Relaxed structures: MgCu2ZrC2

One point defect at a time was put into MgCu2ZrC2: C vacancy; Cu vacancy. The perfect cell has 24 atoms. Its lattice was held, and the atoms relaxed.

MgCu2ZrC2 (P4/mmm), relaxed in PBE (GPAW):
{"group": "P4/mmm", "cell": {"a": 4.626, "c": 3.795}, "sites": [["C", "2e", 0, 0.5, 0.5], ["Cu", "2f", 0, 0.5, 0], ["Mg", "1d", 0.5, 0.5, 0.5], ["Zr", "1b", 0, 0, 0.5]]}

A neutral C vacancy in MgCu2ZrC2 (P4/mmm), 24-atom cell, relaxed in PBE (GPAW):
{"group": "Immm", "cell": {"a": 7.589, "b": 9.251, "c": 9.251}, "sites": [["C", "2a", 0, 0, 0], ["C", "2b", 0, 0.5, 0.5], ["C", "2d", 0, 0.5, 0], ["C", "8l", 0, 0.245, 0.2538], ["Cu", "4e", 0.2475, 0, 0], ["Cu", "4f", 0.2387, 0, 0.5], ["Cu", "8k", 0.25, 0.25, 0.25], ["Mg", "4i", 0, 0, 0.2479], ["Mg", "4j", 0, 0.5, 0.2478], ["Zr", "4g", 0, 0.2531, 0], ["Zr", "4h", 0, 0.2609, 0.5]]}

A neutral Cu vacancy in MgCu2ZrC2 (P4/mmm), 24-atom cell, relaxed in PBE (GPAW):
{"group": "Immm", "cell": {"a": 7.589, "b": 9.251, "c": 9.251}, "sites": [["C", "4e", 0.2493, 0.5, 0.5], ["C", "4f", 0.248, 0.5, 0], ["C", "8k", 0.25, 0.25, 0.25], ["Cu", "2b", 0, 0.5, 0.5], ["Cu", "2c", 0, 0, 0.5], ["Cu", "2d", 0, 0.5, 0], ["Cu", "8l", 0, 0.2542, 0.2549], ["Mg", "8n", 0.2445, 0.248, 0], ["Zr", "8m", 0.2423, 0, 0.242]]}
